Relaxed structures: amorphous Ge20As7S39Te34

A learned potential made each cell by melting and quenching, and DFT then relaxed it at 0 K.

A cell of the glass, with its volume free (As6Ge20S39Te34), relaxed in r2SCAN+rVV10:
99
Lattice="14.4929 0 0 0 14.4929 0 0 0 14.4929" pbc="T T T"
Te 13.097 5.597 0.145
Te 3.539 7.076 0.259
Ge 8.244 11.701 0.292
Te 14.027 12.258 0.273
S 9.762 3.431 0.604
As 2.271 1.884 0.839
Te 4.663 3.033 0.821
Te 11.62 7.714 1.029
S 12.989 1.606 1.123
Ge 11.901 3.586 1.29
As 4.547 13.392 1.655
Te 3.328 11.049 1.785
Te 5.606 9.556 1.963
As 10.378 12.764 2.416
S 8.211 11.917 2.506
Ge 9.363 4.229 2.669
Te 13.168 9.487 2.692
Te 8.546 6.686 2.866
S 10.165 0.43 3.083
Te 5.936 5.848 3.25
S 11.488 4.027 3.445
Te 0.887 14.431 3.502
Te 3.585 0.283 3.677
S 7.975 2.778 3.655
Te 0.05 6.642 3.666
Te 2.583 7.706 3.802
Te 0.665 3.84 4.033
S 3.016 3.987 4.174
Te 0.937 11.72 4.431
Te 5.884 8.821 4.683
Te 11.334 9.725 4.712
Ge 6.855 4.173 5.039
Ge 9.734 0.237 5.251
S 7.54 14.333 5.398
Te 5.313 11.234 5.863
S 5.495 2.705 6.05
Te 1.566 9.05 6.043
S 11.141 13.176 6
S 10.074 2.194 6.258
Ge 3.592 3.84 6.338
Te 11.667 7.583 6.478
S 13.51 1.63 6.634
Te 8.475 5.036 6.87
Te 14.299 12.002 6.967
S 3.871 5.911 7.216
As 2.279 12.779 7.222
S 2.49 2.212 7.407
S 0.098 5.081 7.417
Te 7.2 7.379 7.436
As 3.371 10.469 7.448
S 5.06 14.085 7.621
Ge 7.298 14.182 7.612
Ge 11.611 1.782 7.828
Ge 0.406 2.898 7.825
Te 9.688 8.69 7.973
S 8.367 12.325 8.25
Ge 10.543 12.895 8.161
S 7.816 1.531 8.757
S 11.318 3.664 8.998
Te 11.904 10.951 9.235
S 11.184 0.194 9.34
Ge 0.651 5.861 9.446
S 1.01 8.054 9.426
Ge 4.108 5.672 9.455
S 2.229 13.393 9.481
Ge 4.408 13.633 9.71
S 5.623 4.072 9.813
S 0.099 2.226 9.966
S 2.327 4.642 10.275
S 5.204 11.608 10.294
S 8.648 5.758 10.508
S 4.517 7.625 10.457
Ge 12.905 3.533 10.554
Ge 7.109 0.954 10.799
S 13.434 5.679 10.873
S 7.923 9.934 10.998
S 4.918 0.723 11.173
Ge 2.437 8.182 11.19
S 8.337 13.669 11.437
Ge 7.061 4.543 11.451
Ge 6.983 11.873 11.611
S 11.032 8.122 11.669
Te 11.342 11.854 11.847
S 7.814 2.531 12.188
Ge 9.748 9.847 12.309
Te 2.518 10.536 12.258
S 12.109 2.695 12.458
Te 10.118 6.063 12.459
Te 14.113 13.871 12.466
Te 1.372 6.742 13.091
S 6.473 5.576 13.337
Ge 13.84 1.718 13.537
S 1.265 2.881 13.482
As 4.325 4.86 13.482
Te 0.136 9.803 13.649
S 6.264 11.84 13.737
Te 2.938 14.063 14.218
Te 10.022 13.548 14.373
S 9.124 9.651 14.454

A cell of the glass, with its volume free (As8Ge20S39Te34), relaxed in r2SCAN+rVV10:
101
Lattice="14.5161 0 0 0 14.5161 0 0 0 14.5161" pbc="T T T"
Te 6.872 0.972 0.115
Ge 8.597 2.941 0.679
S 13.766 3.224 0.725
S 1.843 8.692 0.72
Ge 2.001 6.509 1.205
S 3.893 11.359 1.199
S 11.254 5.783 1.26
S 6.182 8.357 1.27
S 7.671 4.847 1.504
Ge 11.875 3.722 1.827
S 4.017 5.651 1.76
S 7.268 11.939 1.806
S 10.296 2.144 1.929
S 9.651 9.399 1.883
Te 12.131 12.062 2.209
S 5.073 0.223 2.345
Ge 7.487 9.807 2.362
Ge 2.67 9.92 2.389
Ge 5.211 12.611 2.553
Ge 0.179 3.87 2.697
S 0.525 6.09 2.805
Te 2.117 2.139 2.924
Ge 5.011 7.309 2.86
As 13.715 10.148 3.264
Te 13.268 14.301 3.276
S 1.188 11.177 3.531
Ge 7.218 4.595 3.651
S 12.779 3.845 3.871
S 5.696 3.001 3.983
S 3.614 8.642 3.977
S 6.407 6.519 4.438
Te 10.879 7.545 4.362
S 7.345 9.487 4.573
S 4.817 12.079 4.717
S 9.02 4.046 4.869
Te 8.916 13.286 4.902
Ge 6.928 11.604 5.233
Te 10.417 10.092 5.315
Te 11.655 0.715 5.369
Ge 1.878 1.618 5.442
S 3.124 5.218 5.661
Te 13.051 10.789 5.714
S 1.523 13.947 5.685
Ge 4.809 3.854 5.836
Te 7.342 0.435 6.356
S 0.399 2.883 6.409
S 3.979 1.76 6.499
Te 0.774 8.329 6.624
Ge 10.949 6.804 6.798
Ge 8.395 4.451 6.989
S 12.028 4.874 6.974
Ge 1.444 4.811 7.333
S 6.192 4.477 7.474
S 7.063 11.105 7.464
As 2.661 13.433 7.611
S 8.864 6.545 7.654
Te 3.254 7.92 7.739
Te 12.566 14.175 7.702
S 9.496 2.946 8.234
S 11.894 8.255 8.264
Te 0.996 11.598 8.428
Te 6.663 13.222 8.513
Te 10.9 12.136 8.615
As 13.927 7.276 8.657
Ge 3.444 2.005 8.773
S 1.841 0.504 9.045
As 11.076 4.456 9.008
S 2.647 3.959 9.234
S 5.548 1.557 9.409
Te 13.293 3.114 9.427
Te 3.069 10.127 9.502
Te 5.988 8.401 10.116
Te 9.212 13.674 10.072
As 4.767 6.014 10.268
Te 10.009 9.269 10.627
Te 14.391 8.877 10.812
S 13.59 13.438 11.028
Te 3.68 13.002 11.247
Te 6.906 4.816 11.258
Ge 5.822 2.421 11.512
As 11.871 0.29 11.565
Ge 12.096 8.195 11.9
S 11.917 5.928 12.047
Te 6.063 11.836 12.008
Te 13.151 2.513 12.051
S 7.467 1.061 12.21
As 13.014 11.949 12.643
Te 5.35 9.269 12.664
Te 9.271 10.978 12.659
Te 3.536 2.344 12.778
Te 4.231 5.777 12.833
S 9.546 3.616 13.248
Te 1.445 5.56 13.403
S 8.768 7.117 13.549
As 3.769 14.324 13.507
Ge 10.422 5.629 13.703
Te 0.819 11.677 13.844
S 12.062 8.826 14.068
Te 11.888 13.942 14.06
Ge 9.813 8.991 14.21
Te 1.24 14.317 14.341

A cell of the glass, with its volume free (As6Ge20S39Te34), relaxed in r2SCAN+rVV10:
99
Lattice="14.5551 0 0 0 14.5551 0 0 0 14.5551" pbc="T T T"
S 11.828 10.401 0.005
As 2.199 4.022 0.239
S 0.086 4.739 0.198
Te 5.222 14.247 0.168
S 8.651 0.917 0.333
Ge 10.393 12.092 0.275
Te 11.173 3.866 0.492
Te 8.94 5.819 1.152
S 0.6 8.63 1.217
Te 1.978 1.544 1.349
S 11.633 13.594 1.408
S 8.629 11.459 1.482
S 10.246 7.771 1.748
Ge 1.939 10.385 1.659
Te 6.579 7.403 1.793
Te 4.463 9.768 1.821
Ge 9.99 0.436 2.053
Te 3.096 5.464 2.233
Te 13.757 2.046 2.383
Ge 1.206 7.155 2.758
Te 10.927 2.734 2.986
Te 6.899 3.12 3.025
S 13.914 6.004 3.219
S 1.269 11.521 3.535
As 9.558 11.987 3.522
Te 4.559 13.638 3.542
S 8.744 14.107 3.672
Te 4.582 1.839 3.852
S 2.249 8.088 4.527
S 11.062 6.344 4.589
Te 7.596 10.642 4.616
S 13.299 9.359 4.803
Ge 14.067 1.568 4.935
S 5.065 5.591 4.996
Ge 13.123 7.118 4.965
Ge 0.933 9.829 4.961
S 7.971 3.648 5.107
S 1.719 4.411 5.191
S 1.631 1.172 5.535
S 7.766 7.161 5.539
S 13.246 14.176 5.638
S 13.014 3.241 6.056
As 0.921 13.672 6.207
Te 4.285 13.376 6.35
Ge 3.509 4.931 6.416
As 6.84 5.28 6.365
Ge 9.84 6.929 6.356
Te 7.333 1.151 6.773
Ge 0.13 4.525 6.769
Te 10.087 1.425 6.904
S 14.004 6.646 6.95
S 10.602 8.87 7.056
S 1.338 10.414 7.118
Te 8.566 10.286 7.163
Te 10.223 13.133 7.164
Ge 3.441 11.185 7.568
S 9.849 5.113 7.699
S 4.029 3.224 7.755
S 4.928 9.528 7.915
S 2.973 6.422 7.998
Te 7.687 13.315 8.21
Te 1.214 14.369 8.802
S 0.56 3.823 8.866
Ge 2.692 4.484 9.091
S 6.928 3.771 9.727
S 12.158 6.765 9.699
Ge 10.085 5.953 9.761
S 8.378 7.423 9.909
Te 3.669 12.395 9.906
Ge 5.28 10.296 10.04
Te 11.919 0.246 10.1
Te 13.869 12.892 10.094
S 7.509 10.829 10.355
As 5.828 5.544 10.585
S 10.835 10.052 10.743
S 10.295 4.202 11.146
Ge 8.827 9.224 11.204
S 8.45 0.914 11.306
Ge 12.122 8.303 11.317
Ge 8.314 3.14 11.368
Te 3.572 4.416 11.493
Te 1.382 7.01 11.74
Te 14.368 9.352 11.914
Te 4.646 8.629 11.974
Te 14.287 4.921 12.354
Te 12.14 1.495 12.613
As 7.176 5.837 12.721
Te 4.093 1.306 12.81
S 9.892 12.764 12.764
Ge 9.816 0.435 13.045
S 11.249 7.113 12.995
Te 1.363 0.945 13.226
Te 6.176 12.234 13.172
S 7.327 3.653 13.281
S 8.379 9.192 13.4
Ge 4.325 10.533 13.835
Te 1.977 11.722 13.978
Ge 10.394 8.693 14.298
Te 5.148 6.088 14.399

A cell of the glass, with its volume free (As8Ge20S39Te34), relaxed in r2SCAN+rVV10:
101
Lattice="14.6331 0 0 0 14.6331 0 0 0 14.6331" pbc="T T T"
As 13.538 6.297 0.076
Te 9.992 12.057 0.09
S 1.028 7.039 0.25
Te 1.053 0.739 0.379
S 4.18 5.152 0.415
Te 5.479 11.101 0.429
Te 2.786 10.298 0.456
Ge 2.032 5.152 0.919
Te 13.889 10.187 1.18
Te 11.629 0.189 1.895
S 5.912 7.479 1.952
Te 12.382 6.866 2.41
Ge 6.029 9.653 2.471
S 3.258 2.196 2.564
Te 2.214 13.135 2.709
Te 10.634 2.632 2.966
S 8.1 10.416 2.966
S 2.212 5.559 3.114
S 5.913 4.21 3.276
Te 7.984 14.509 3.29
Ge 3.726 4.045 3.726
As 5.554 13.619 3.654
Ge 6.482 6.315 3.783
Te 9.104 6.196 3.938
Ge 2.832 0.606 4.094
Te 12.855 4.784 4.148
S 4.572 9.909 4.141
Te 11.726 13.225 4.14
Te 1.224 11.906 4.989
Ge 5.675 11.609 5.138
S 0.993 1.216 5.215
Te 11.109 9.048 5.186
S 4.664 0.267 5.308
Te 0.209 8.531 5.317
Te 8.068 10.636 5.365
As 9.519 14.112 5.358
Te 10.554 1.944 5.598
S 5.579 6.859 5.739
S 3.37 3.98 5.923
S 7.012 3.271 6.247
As 0.053 14.048 6.186
S 9.342 5.887 6.3
Te 14.223 6.068 6.335
Ge 5.375 4.757 6.566
Te 11.716 11.057 6.898
As 9.607 7.995 7.107
S 4.8 11.892 7.198
Te 3.169 10.118 7.327
Te 14.428 10.139 7.504
S 3.611 1.578 8.122
S 1.268 13.588 8.079
As 7.806 3.735 8.34
S 12.177 14.437 8.326
S 0.101 2.528 8.386
S 6.692 14.444 8.404
Te 2.209 6.68 8.484
S 11.277 7.415 8.576
Ge 1.623 0.983 8.904
Te 11.364 3.757 9.064
Te 5.562 4.889 9.113
Te 4.252 8.352 9.243
Ge 12.903 1.664 9.349
Ge 4.803 0.288 9.496
Ge 7.441 1.589 9.604
Te 0.034 7.575 9.975
S 8.095 7.908 9.983
S 3.915 13.045 10.329
S 13.975 11.876 10.442
As 12.205 13.43 10.431
Ge 10.27 8.047 10.456
S 9.363 0.98 10.652
S 1.803 1.234 11.123
S 5.727 1.599 11.076
S 10.976 10.076 11.102
As 7.777 11.892 11.148
S 13.075 0.679 11.365
S 8.053 4.334 11.377
Ge 11.964 4.797 11.399
S 6.031 10.473 11.36
Te 14.541 5.294 11.62
Ge 2.458 13.866 11.848
Ge 7.092 8.558 11.883
S 10.81 6.607 12.097
Ge 0.728 12.09 12.213
S 5.522 7.107 12.448
Te 2.062 9.839 12.481
Ge 8.755 0.17 12.63
Ge 9.381 10.646 12.635
S 7.045 13.378 12.718
Ge 6.577 5.164 12.885
S 11.317 3.445 13.139
Te 4.497 3.647 13.158
Ge 9.092 3.637 13.247
S 10.685 13.78 13.199
S 8.538 8.775 13.537
Te 12.507 8.599 13.992
S 8.249 1.754 14.127
Te 3.538 14.57 14.104
Te 0.767 3.325 14.153
Te 13.942 12.532 14.39
S 8.1 5.172 14.57

A cell of the glass, with its volume free (As6Ge20S39Te34), relaxed in r2SCAN+rVV10:
99
Lattice="14.4575 0 0 0 14.4575 0 0 0 14.4575" pbc="T T T"
S 10.078 5.834 0.247
As 4.459 1.487 0.298
S 2.805 3.026 0.335
Te 13.561 8.689 0.477
S 9.981 9.391 0.567
As 1.248 7.23 0.656
Te 11.126 12.841 0.986
Te 3.2 13.768 1.261
Te 8.459 1.347 1.352
Te 13.742 1.081 1.68
Te 0.366 5.228 2.121
Ge 2.713 4.027 2.333
Te 5.9 1.881 2.521
Ge 9.851 6.104 2.464
Te 4.553 5.888 2.573
Te 5.324 10.247 2.628
Te 5.532 13.147 2.66
Te 13.591 9.87 2.93
Te 1.914 10.442 2.938
Te 8.749 11.847 3.316
S 9.681 4.055 3.359
S 11.822 6.613 3.467
Te 8.096 7.674 3.556
As 10.031 9.501 3.625
Te 0.883 14.447 3.676
S 12.297 12.811 4.321
Te 3.309 2.493 4.43
Te 1.724 6.717 4.536
S 13.263 3.404 4.611
Ge 11.432 4.716 4.614
S 10.434 1.414 4.865
Te 5.242 4.514 4.915
S 7.328 0.406 5.222
Ge 10.428 12.065 5.33
Te 6.134 10.401 5.359
Te 1.845 10.78 5.649
As 13.664 13.889 5.735
Ge 12.484 1.6 5.757
S 10.44 9.879 5.837
Te 13.955 7.237 6.047
Te 3.749 13.165 6.09
Te 5.659 7.965 6.431
Ge 9.156 0.572 6.469
Te 5.44 1.005 6.686
S 10.754 5.096 6.703
Te 2.876 7.936 6.949
S 1.54 4.17 7.195
S 9.959 13.099 7.249
Te 2.311 0.364 7.755
S 12.597 2.064 7.935
S 5.313 4.283 7.985
Ge 12.406 4.286 8.005
Ge 3.321 5.401 7.987
As 0.069 5.589 8.099
S 8.921 1.982 8.161
Te 12.84 10.955 8.359
Te 12.085 8.398 9.02
Te 0.975 10.763 9.22
S 9.011 10.594 9.532
S 3.217 13.883 9.839
S 11.38 4.802 9.955
Te 4.369 10.858 9.994
Ge 8.794 0.864 10.091
S 7.12 13.787 10.133
S 14.008 14.42 10.069
Ge 5.137 4.426 10.218
S 3.164 5.423 10.258
S 0.395 3.525 10.59
S 5.084 8.669 10.725
Ge 10.498 9.408 10.761
Ge 8.744 12.381 10.84
S 10.4 13.898 10.772
S 6.788 5.794 10.885
Ge 1.359 13.56 11.067
S 8.73 2.807 11.21
S 5.04 2.474 11.302
Ge 12.935 4.257 11.465
Ge 14.267 1.595 11.569
S 0.89 11.443 11.557
S 9.714 7.518 11.691
S 1.417 7.964 11.719
S 11.722 10.764 12.065
Ge 3.571 8.234 12.33
Te 4.611 12.194 12.415
Ge 6.939 2.486 12.503
S 12.45 2.354 12.616
S 1.511 0.647 12.72
S 13.19 6.088 12.728
S 8.211 11.452 12.824
As 0.989 6.037 12.926
Ge 6.241 5.936 13.033
S 4.057 6.307 13.422
Te 7.386 0.176 13.621
Ge 10.253 11.18 13.689
Ge 9.191 7.689 13.845
Te 3.483 10.254 14.038
S 6.839 4.076 14.108
S 6.978 7.733 14.111
Te 13.569 13.537 14.273

A cell of the glass, with its volume free (As8Ge20S39Te34), relaxed in r2SCAN+rVV10:
101
Lattice="14.5693 0 0 0 14.5693 0 0 0 14.5693" pbc="T T T"
Ge 4.136 1.454 0.098
Ge 3.631 10.642 0.116
Te 8.402 7.906 0.501
Te 11.183 11.022 0.596
S 5.582 11.645 0.559
Ge 11.922 13.546 0.63
Ge 4.687 6.017 0.895
Te 13.421 3.42 1.185
Te 2.212 5.028 1.225
S 3.136 14.397 1.292
Te 10.502 0.978 1.369
Te 11.614 5.536 1.423
Te 13.565 7.728 1.497
Te 8.881 4.113 1.601
S 13.975 13.742 1.561
S 5.083 2.769 1.677
S 2.141 10.813 1.781
Ge 5.042 13.352 1.881
Te 7.306 14.555 2.205
Te 9.427 11.004 2.677
S 5.862 6.033 2.789
S 5.205 9.266 3.049
As 3.589 2.226 3.345
Te 1.817 7.263 3.271
Te 0.187 3.002 3.521
Ge 3.589 10.719 3.476
Ge 13.685 12.95 3.618
S 13.41 10.723 3.733
Ge 4.408 7.359 3.909
S 4.618 12.6 3.948
S 1.11 13.706 4.322
Ge 11.337 11.271 4.425
S 7.889 8.853 4.646
S 4.859 0.859 4.679
S 11.783 13.471 4.688
S 3.937 3.982 4.817
Te 12.397 2.322 4.932
Te 7.959 3.52 4.976
S 11.025 7.148 5.045
S 2.356 10.184 5.268
Ge 5.551 2.699 5.708
S 13.985 5.403 5.895
As 1.1 6.893 6.009
Ge 9.629 8.591 6.025
S 4.843 7.251 6.134
S 14.266 8.614 6.439
Ge 6.48 8.738 6.407
S 10.707 10.519 6.457
Ge 1.214 13.611 6.535
Te 8.384 14.157 6.543
Ge 12.65 7.065 6.588
S 5.801 10.878 6.699
Te 9.44 2.095 6.843
Ge 3.575 11.017 6.958
S 3.312 13.242 7.231
Ge 13.424 1.77 7.258
S 14.363 12.047 7.281
S 0.999 1.098 7.435
Te 8.274 7.887 8.148
S 12.11 0.221 8.23
Te 5.397 2.276 8.243
Te 6.841 4.686 8.309
S 2.185 4.77 8.557
S 11.806 6.93 8.645
S 13.179 3.486 8.679
S 2.722 9.919 8.698
Ge 13.493 13.197 8.964
Te 7.194 14.055 9.028
As 3.528 6.563 9.256
As 12.12 9.164 9.262
Te 7.956 11.421 9.558
Te 4.699 9.371 9.946
S 11.975 12.069 10.167
S 14.118 9.029 10.264
As 1.082 4.919 10.528
As 12.794 2.209 10.6
Te 5.592 5.557 10.559
S 0.35 13.624 10.632
S 10.53 2.003 10.705
S 2.273 6.786 11.121
As 10.381 8.654 11.074
Te 2.693 2.959 11.286
Te 4.963 11.797 11.366
Te 8.964 5.106 11.811
Ge 13.276 12.724 11.898
Te 9.42 11.038 11.952
S 12.675 3.938 12.097
Ge 13.682 9.021 12.44
As 10.565 3.194 12.643
Te 2.494 11.597 12.569
Te 5.471 0.539 12.717
S 11.67 8.089 12.777
Te 7.118 9.318 13.098
S 12.339 14.327 13.094
S 13.818 11.124 13.353
Te 1.861 2.659 13.898
S 5.824 4.975 13.857
Te 0.647 7.495 13.882
Te 4.379 8.205 13.9
Te 8.237 0.441 14.208
Ge 8.03 5.491 14.208
